Relaxed structures: P6/mmm HfB2(0001) on P21/m Pt6Si5(001)

8 cells of HfB2(0001) on 3 of Pt6Si5(001), with [11-20] along [100]; the film is strained by −1.5% and −2.8% in the plane and +1.3% along its normal. The learned potential PET-MAD placed the film on the substrate, for up to three pairs of terminations. DFT then relaxed up to 6 Å on each side of the interface, with the rest of the substrate held and the rest of the film rigid, and the same atoms of each slab alone.

The interface (64 B, 32 Hf, 36 Pt and 30 Si atoms), relaxed in r2SCAN+rVV10:
162
Lattice="0 6.1741 0 -10.5543 0 0 0 0 40.96" pbc="T T F"
Pt -7.912 4.612 6.502
Pt -4.394 4.612 6.502
Pt -0.876 4.612 6.502
Si -7.911 0.788 6.624
Si -4.393 0.788 6.624
Si -0.875 0.788 6.624
Pt -9.671 2.346 6.666
Pt -6.153 2.346 6.666
Pt -2.635 2.346 6.666
Si -9.672 4.36 8.04
Si -6.154 4.36 8.04
Si -2.636 4.36 8.04
Si -9.675 1.571 8.875
Si -6.157 1.571 8.875
Si -2.639 1.571 8.875
Pt -7.918 5.979 8.965
Pt -4.4 5.979 8.965
Pt -0.882 5.979 8.965
Pt -7.917 1.985 10.547
Pt -4.399 1.985 10.547
Pt -0.881 1.985 10.547
Pt -9.675 4.264 10.474
Pt -6.157 4.264 10.474
Pt -2.639 4.264 10.474
Si -7.916 5.726 11.396
Si -4.398 5.726 11.396
Si -0.879 5.726 11.396
Si -9.675 2.625 12.254
Si -6.157 2.625 12.254
Si -2.639 2.625 12.254
Pt -9.675 4.956 13.219
Pt -6.157 4.956 13.219
Pt -2.639 4.956 13.219
Pt -7.916 1.218 13.268
Pt -4.398 1.218 13.268
Pt -0.879 1.218 13.268
Si -7.916 3.55 14.232
Si -4.398 3.55 14.232
Si -0.879 3.55 14.232
Si -9.675 0.448 15.091
Si -6.157 0.448 15.091
Si -2.639 0.448 15.091
Pt -9.675 4.231 15.912
Pt -6.106 4.255 15.948
Pt -2.69 4.255 15.948
Pt -7.905 1.929 15.999
Pt -4.398 1.887 15.957
Pt -0.892 1.929 15.999
Pt -9.676 0.244 17.526
Pt -6.195 0.247 17.599
Pt -2.602 0.247 17.599
Si -7.902 4.393 17.554
Si -0.895 4.394 17.554
Si -4.399 4.685 17.66
Si -4.4 2.03 18.275
Si -7.907 1.769 18.464
Si -0.891 1.77 18.464
Si -9.677 5.216 19.581
Pt -8.001 3.672 19.909
Pt -0.799 3.672 19.91
Si -6.24 5.388 19.936
Si -2.561 5.389 19.936
Pt -4.4 3.913 19.952
Pt -9.677 1.28 20.128
Pt -5.93 1.562 20.072
Pt -2.869 1.564 20.072
Hf -4.403 5.669 22.3
Hf -7.086 1.001 22.382
Hf -1.721 1.001 22.383
Hf -4.403 2.524 22.392
Hf -9.681 2.581 22.422
Hf -7.018 4.081 22.4
Hf -1.79 4.081 22.399
Hf -9.681 5.622 22.368
B -8.805 1.004 24.103
B -5.287 1 24.083
B -3.52 1 24.083
B -0.002 1.004 24.103
B -7.923 2.55 24.11
B -6.163 2.544 24.098
B -2.644 2.544 24.099
B -0.884 2.55 24.11
B -8.798 4.098 24.106
B -5.277 4.098 24.084
B -3.53 4.098 24.084
B -0.009 4.098 24.106
B -7.921 5.635 24.098
B -6.158 5.638 24.088
B -2.649 5.638 24.088
B -0.886 5.635 24.098
Hf -4.404 2.55 25.848
Hf -7.04 1.005 25.854
Hf -1.767 1.005 25.854
Hf -9.681 2.549 25.857
Hf -7.038 4.095 25.852
Hf -1.769 4.095 25.852
Hf -9.681 5.637 25.855
Hf -4.404 5.636 25.85
B -8.801 1.006 27.605
B -5.283 1.006 27.605
B -3.524 1.006 27.605
B -0.006 1.006 27.605
B -7.922 2.55 27.605
B -6.162 2.55 27.605
B -2.644 2.55 27.605
B -0.885 2.55 27.605
B -8.801 4.093 27.605
B -5.283 4.093 27.605
B -3.524 4.093 27.605
B -0.006 4.093 27.605
B -7.922 5.637 27.605
B -6.162 5.637 27.605
B -2.644 5.637 27.605
B -0.885 5.637 27.605
Hf -7.042 1.006 29.365
Hf -1.765 1.006 29.365
Hf -9.681 2.55 29.365
Hf -4.404 2.55 29.365
Hf -7.042 4.093 29.365
Hf -1.765 4.093 29.365
Hf -9.681 5.637 29.365
Hf -4.404 5.637 29.365
B -8.801 1.004 31.104
B -5.283 1.004 31.104
B -3.524 1.004 31.104
B -0.006 1.004 31.104
B -7.922 2.548 31.104
B -6.163 2.548 31.104
B -2.644 2.548 31.104
B -0.885 2.548 31.104
B -8.801 4.091 31.104
B -5.283 4.091 31.104
B -3.524 4.091 31.104
B -0.006 4.091 31.104
B -7.922 5.635 31.104
B -6.163 5.635 31.104
B -2.644 5.635 31.104
B -0.885 5.635 31.104
Hf -7.043 1.004 32.864
Hf -1.766 1.004 32.864
Hf -9.682 2.548 32.864
Hf -4.405 2.548 32.864
Hf -7.043 4.091 32.864
Hf -1.766 4.091 32.864
Hf -9.682 5.635 32.864
Hf -4.405 5.635 32.864
B -8.802 1.002 34.508
B -5.28 1.004 34.509
B -3.525 1.002 34.508
B -0.003 1.004 34.509
B -7.919 2.547 34.509
B -6.163 2.545 34.508
B -2.642 2.547 34.509
B -0.886 2.545 34.508
B -8.802 4.089 34.508
B -5.28 4.091 34.509
B -3.525 4.089 34.508
B -0.003 4.091 34.509
B -7.919 5.635 34.509
B -6.163 5.632 34.508
B -2.642 5.635 34.509
B -0.886 5.632 34.508

The strained slab of P6/mmm HfB2(0001) alone (64 B and 32 Hf atoms), relaxed in r2SCAN+rVV10:
96
Lattice="0 6.1741 0 -10.5543 0 0 0 0 25.6" pbc="T T F"
Hf -7.042 1.008 6.753
Hf -1.765 1.008 6.753
Hf -9.68 2.551 6.753
Hf -4.403 2.551 6.753
Hf -7.042 4.095 6.753
Hf -1.764 4.095 6.753
Hf -9.68 5.638 6.753
Hf -4.403 5.638 6.753
B -8.8 1.008 8.452
B -5.283 1.007 8.452
B -3.523 1.008 8.452
B -0.006 1.007 8.452
B -7.922 2.551 8.452
B -6.162 2.551 8.452
B -2.644 2.551 8.452
B -0.884 2.551 8.452
B -8.8 4.095 8.452
B -5.283 4.095 8.452
B -3.523 4.095 8.452
B -0.006 4.095 8.452
B -7.922 5.638 8.452
B -6.162 5.638 8.452
B -2.644 5.638 8.452
B -0.885 5.638 8.452
Hf -7.042 1.007 10.208
Hf -1.764 1.007 10.208
Hf -9.68 2.551 10.208
Hf -4.403 2.551 10.208
Hf -7.042 4.095 10.208
Hf -1.764 4.095 10.208
Hf -9.68 5.638 10.208
Hf -4.403 5.638 10.208
B -8.801 1.007 11.96
B -5.283 1.007 11.96
B -3.523 1.007 11.96
B -0.005 1.007 11.96
B -7.921 2.551 11.96
B -6.162 2.551 11.96
B -2.644 2.551 11.96
B -0.885 2.551 11.96
B -8.801 4.095 11.96
B -5.283 4.095 11.96
B -3.523 4.095 11.96
B -0.005 4.095 11.96
B -7.921 5.638 11.96
B -6.162 5.638 11.96
B -2.644 5.638 11.96
B -0.885 5.638 11.96
Hf -7.042 1.007 13.72
Hf -1.764 1.007 13.72
Hf -9.68 2.551 13.72
Hf -4.403 2.551 13.72
Hf -7.042 4.095 13.72
Hf -1.764 4.095 13.72
Hf -9.68 5.638 13.72
Hf -4.403 5.638 13.72
B -8.801 1.005 15.459
B -5.283 1.005 15.459
B -3.524 1.005 15.459
B -0.005 1.005 15.459
B -7.921 2.549 15.459
B -6.162 2.549 15.459
B -2.644 2.549 15.459
B -0.885 2.549 15.459
B -8.801 4.093 15.459
B -5.283 4.092 15.459
B -3.524 4.093 15.459
B -0.005 4.092 15.459
B -7.921 5.636 15.459
B -6.162 5.636 15.459
B -2.644 5.636 15.459
B -0.885 5.636 15.459
Hf -7.043 1.006 17.219
Hf -1.766 1.006 17.219
Hf -9.681 2.549 17.219
Hf -4.404 2.549 17.219
Hf -7.043 4.093 17.219
Hf -1.766 4.093 17.219
Hf -9.681 5.636 17.219
Hf -4.404 5.636 17.219
B -8.801 1.003 18.863
B -5.28 1.005 18.864
B -3.524 1.003 18.863
B -0.003 1.005 18.864
B -7.919 2.549 18.864
B -6.163 2.546 18.863
B -2.642 2.549 18.864
B -0.885 2.546 18.863
B -8.801 4.09 18.863
B -5.28 4.092 18.864
B -3.524 4.09 18.863
B -0.003 4.092 18.864
B -7.919 5.636 18.864
B -6.163 5.633 18.863
B -2.642 5.636 18.864
B -0.885 5.633 18.863

The interface (64 B, 32 Hf, 36 Pt and 30 Si atoms), relaxed in r2SCAN+rVV10:
162
Lattice="0 6.1741 0 -10.5543 0 0 0 0 43.2" pbc="T T F"
Si -9.671 3.258 7.503
Si -6.152 3.258 7.503
Si -2.634 3.258 7.503
Si -9.671 0.713 8.073
Si -6.153 0.713 8.073
Si -2.635 0.713 8.073
Pt -7.911 4.916 8.088
Pt -4.393 4.916 8.088
Pt -0.875 4.916 8.088
Pt -7.918 0.927 9.797
Pt -4.4 0.927 9.797
Pt -0.882 0.927 9.797
Pt -9.673 3.326 9.873
Pt -6.155 3.326 9.873
Pt -2.637 3.326 9.873
Si -7.913 4.798 10.636
Si -4.395 4.798 10.636
Si -0.877 4.798 10.636
Si -9.673 1.645 11.535
Si -6.155 1.645 11.535
Si -2.637 1.645 11.535
Pt -9.675 4.007 12.524
Pt -6.157 4.007 12.524
Pt -2.639 4.007 12.524
Pt -7.916 0.27 12.572
Pt -4.398 0.27 12.572
Pt -0.879 0.27 12.572
Si -7.916 2.601 13.537
Si -4.398 2.601 13.537
Si -0.879 2.601 13.537
Si -9.675 5.674 14.396
Si -6.157 5.674 14.396
Si -2.639 5.674 14.396
Pt -9.675 3.282 15.225
Pt -6.157 3.282 15.225
Pt -2.639 3.282 15.225
Pt -7.916 0.954 15.3
Pt -4.398 0.954 15.3
Pt -0.879 0.954 15.3
Si -7.92 3.511 16.859
Si -4.389 3.517 16.859
Si -0.883 3.602 16.873
Pt -9.656 5.421 16.861
Pt -2.655 5.426 16.864
Pt -6.155 5.479 16.88
Si -0.88 0.845 17.648
Si -7.937 0.787 17.729
Si -4.368 0.782 17.733
Si -6.157 4.254 18.953
Pt -7.897 2.702 19.13
Pt -4.42 2.702 19.117
Pt -0.879 2.763 19.058
Si -9.638 4.282 19.236
Pt -9.765 0.453 19.329
Si -2.673 4.287 19.314
Pt -2.529 0.454 19.352
Pt -6.163 0.371 19.505
Pt -0.835 4.821 21.021
Si -0.914 0.99 21.31
Pt -8.317 5.199 21.303
Pt -4.04 5.279 21.313
Si -7.549 1.326 21.357
Si -4.829 1.415 21.358
Pt -9.649 2.534 21.379
Pt -2.7 2.615 21.39
Pt -6.155 3.526 21.352
Hf -6.281 5.42 23.527
Hf -8.942 0.745 23.618
Hf -3.612 0.746 23.643
Hf -8.922 3.849 23.624
Hf -3.658 3.831 23.624
Hf -1.017 5.392 23.62
Hf -6.282 2.277 23.702
Hf -1.001 2.318 23.672
B -7.165 0.745 25.344
B -5.402 0.743 25.345
B -8.047 2.297 25.346
B -7.16 3.854 25.332
B -5.408 3.853 25.336
B -9.799 5.389 25.344
B -8.037 5.391 25.329
B -4.53 5.386 25.333
B -1.881 0.758 25.36
B -0.127 0.757 25.355
B -9.8 2.3 25.351
B -4.52 2.297 25.352
B -2.764 2.301 25.357
B -1.889 3.846 25.352
B -0.125 3.848 25.352
B -2.769 5.386 25.35
Hf -8.921 0.753 27.102
Hf -3.646 0.753 27.104
Hf -6.285 2.302 27.101
Hf -1.005 2.3 27.105
Hf -8.919 3.845 27.1
Hf -3.648 3.843 27.102
Hf -6.284 5.389 27.1
Hf -1.006 5.386 27.107
B -7.163 0.756 28.856
B -5.404 0.756 28.856
B -1.886 0.756 28.856
B -0.127 0.756 28.856
B -9.802 2.3 28.856
B -8.042 2.3 28.856
B -4.524 2.3 28.856
B -2.765 2.3 28.856
B -7.163 3.843 28.856
B -5.404 3.843 28.856
B -1.886 3.843 28.856
B -0.127 3.843 28.856
B -9.802 5.387 28.856
B -8.042 5.387 28.856
B -4.524 5.387 28.856
B -2.765 5.387 28.856
Hf -8.922 0.756 30.616
Hf -3.645 0.756 30.616
Hf -6.283 2.3 30.616
Hf -1.006 2.3 30.616
Hf -8.922 3.843 30.616
Hf -3.645 3.843 30.616
Hf -6.283 5.387 30.616
Hf -1.006 5.387 30.616
B -7.163 0.754 32.355
B -5.404 0.754 32.355
B -1.886 0.754 32.355
B -0.127 0.754 32.355
B -9.802 2.297 32.355
B -8.043 2.297 32.355
B -4.524 2.297 32.355
B -2.765 2.297 32.355
B -7.163 3.841 32.355
B -5.404 3.841 32.355
B -1.886 3.841 32.355
B -0.127 3.841 32.355
B -9.802 5.384 32.355
B -8.043 5.385 32.355
B -4.524 5.384 32.355
B -2.765 5.385 32.355
Hf -8.923 0.754 34.115
Hf -3.646 0.754 34.115
Hf -6.285 2.298 34.115
Hf -1.007 2.298 34.115
Hf -8.923 3.841 34.115
Hf -3.646 3.841 34.115
Hf -6.285 5.385 34.115
Hf -1.007 5.385 34.115
B -7.16 0.754 35.76
B -5.404 0.751 35.758
B -1.883 0.754 35.76
B -0.127 0.751 35.758
B -9.799 2.297 35.76
B -8.043 2.295 35.758
B -4.522 2.297 35.76
B -2.766 2.295 35.758
B -7.16 3.841 35.76
B -5.404 3.838 35.758
B -1.883 3.841 35.76
B -0.127 3.838 35.758
B -9.799 5.384 35.76
B -8.043 5.382 35.758
B -4.522 5.384 35.76
B -2.766 5.382 35.758

The interface (64 B, 32 Hf, 36 Pt and 30 Si atoms), relaxed in r2SCAN+rVV10:
162
Lattice="0 6.1741 0 -10.5543 0 0 0 0 40.96" pbc="T T F"
Pt -7.907 2.641 6.546
Pt -4.389 2.641 6.546
Pt -0.871 2.641 6.546
Si -9.665 4.181 6.537
Si -6.147 4.181 6.537
Si -2.629 4.181 6.537
Pt -9.669 0.325 6.973
Pt -6.151 0.325 6.973
Pt -2.633 0.325 6.973
Si -7.91 0.949 8.544
Si -4.391 0.949 8.544
Si -0.873 0.949 8.544
Pt -7.915 4.784 8.496
Pt -4.397 4.784 8.496
Pt -0.879 4.784 8.496
Pt -9.671 2.506 8.844
Pt -6.152 2.506 8.844
Pt -2.634 2.506 8.844
Si -9.674 4.447 10.199
Si -6.156 4.447 10.199
Si -2.638 4.447 10.199
Si -9.675 1.69 11.041
Si -6.157 1.69 11.041
Si -2.639 1.69 11.041
Pt -7.917 5.998 11.004
Pt -4.399 5.998 11.004
Pt -0.881 5.998 11.004
Pt -9.675 4.272 12.598
Pt -6.157 4.272 12.598
Pt -2.639 4.272 12.598
Pt -7.916 1.943 12.672
Pt -4.398 1.943 12.672
Pt -0.879 1.943 12.672
Si -7.916 5.726 13.502
Si -4.398 5.726 13.502
Si -0.879 5.726 13.502
Si -9.675 2.625 14.36
Si -6.157 2.625 14.36
Si -2.639 2.625 14.36
Pt -7.916 1.2 15.314
Pt -2.636 4.968 15.252
Pt -4.405 1.227 15.362
Pt -0.872 1.229 15.363
Pt -6.153 4.95 15.353
Pt -9.676 4.95 15.354
Si -7.914 3.572 16.354
Si -4.432 3.559 16.355
Si -0.843 3.562 16.36
Si -2.634 0.348 17.318
Si -9.659 0.356 17.253
Si -6.164 0.355 17.252
Pt -2.642 4.162 17.805
Pt -7.91 1.849 17.958
Pt -4.422 1.814 18.061
Pt -0.846 1.815 18.061
Pt -9.617 4.244 18.134
Pt -6.204 4.244 18.134
Si -4.548 3.59 19.83
Si -0.708 3.586 19.836
Pt -9.51 0.336 19.855
Pt -6.305 0.34 19.852
Si -7.905 4.654 20.011
Si -4.009 0.883 20.224
Si -1.249 0.886 20.226
Si -7.908 2.164 20.28
Pt -2.626 5.041 20.275
Hf -10.553 5.058 22.236
Hf -5.261 5.057 22.234
Hf -7.907 0.392 22.324
Hf -10.513 1.98 22.312
Hf -5.3 1.98 22.31
Hf -2.63 3.459 22.339
Hf -2.63 0.45 22.461
Hf -7.907 3.518 22.453
B -9.668 0.417 24.04
B -6.146 0.417 24.04
B -4.391 3.511 24.044
B -0.868 3.511 24.045
B -4.404 0.417 24.06
B -0.856 0.417 24.061
B -8.789 1.957 24.067
B -7.024 1.957 24.066
B -3.521 1.967 24.074
B -1.739 1.967 24.074
B -9.676 3.515 24.054
B -6.138 3.515 24.054
B -3.515 5.041 24.051
B -1.744 5.041 24.052
B -8.797 5.058 24.058
B -7.016 5.058 24.058
Hf -7.907 0.42 25.814
Hf -2.63 0.417 25.814
Hf -10.542 1.962 25.816
Hf -5.271 1.962 25.816
Hf -7.907 3.51 25.816
Hf -2.63 3.509 25.812
Hf -10.545 5.051 25.814
Hf -5.268 5.051 25.814
B -9.666 0.42 27.567
B -6.148 0.42 27.567
B -4.388 0.42 27.567
B -0.87 0.42 27.567
B -8.786 1.964 27.567
B -7.027 1.964 27.567
B -3.509 1.964 27.567
B -1.75 1.964 27.567
B -9.666 3.507 27.567
B -6.148 3.507 27.567
B -4.388 3.507 27.567
B -0.87 3.507 27.567
B -8.786 5.051 27.567
B -7.027 5.051 27.567
B -3.509 5.051 27.567
B -1.75 5.051 27.567
Hf -7.907 0.42 29.327
Hf -2.63 0.42 29.327
Hf -10.545 1.964 29.327
Hf -5.268 1.964 29.327
Hf -7.907 3.507 29.327
Hf -2.63 3.507 29.327
Hf -10.545 5.051 29.327
Hf -5.268 5.051 29.327
B -9.666 0.418 31.066
B -6.148 0.418 31.066
B -4.389 0.418 31.066
B -0.871 0.418 31.066
B -8.786 1.961 31.066
B -7.027 1.962 31.066
B -3.509 1.961 31.066
B -1.75 1.962 31.066
B -9.666 3.505 31.066
B -6.148 3.505 31.066
B -4.389 3.505 31.066
B -0.871 3.505 31.066
B -8.786 5.048 31.066
B -7.027 5.048 31.066
B -3.509 5.048 31.066
B -1.75 5.048 31.066
Hf -7.908 0.418 32.826
Hf -2.631 0.418 32.826
Hf -10.546 1.962 32.826
Hf -5.269 1.962 32.826
Hf -7.908 3.505 32.826
Hf -2.631 3.505 32.826
Hf -10.546 5.049 32.826
Hf -5.269 5.049 32.826
B -9.666 0.415 34.469
B -6.145 0.418 34.471
B -4.389 0.415 34.469
B -0.868 0.418 34.471
B -8.784 1.961 34.471
B -7.028 1.959 34.469
B -3.507 1.961 34.471
B -1.751 1.959 34.469
B -9.666 3.502 34.469
B -6.145 3.505 34.471
B -4.389 3.502 34.469
B -0.868 3.505 34.471
B -8.784 5.048 34.471
B -7.028 5.046 34.469
B -3.507 5.048 34.471
B -1.751 5.046 34.469
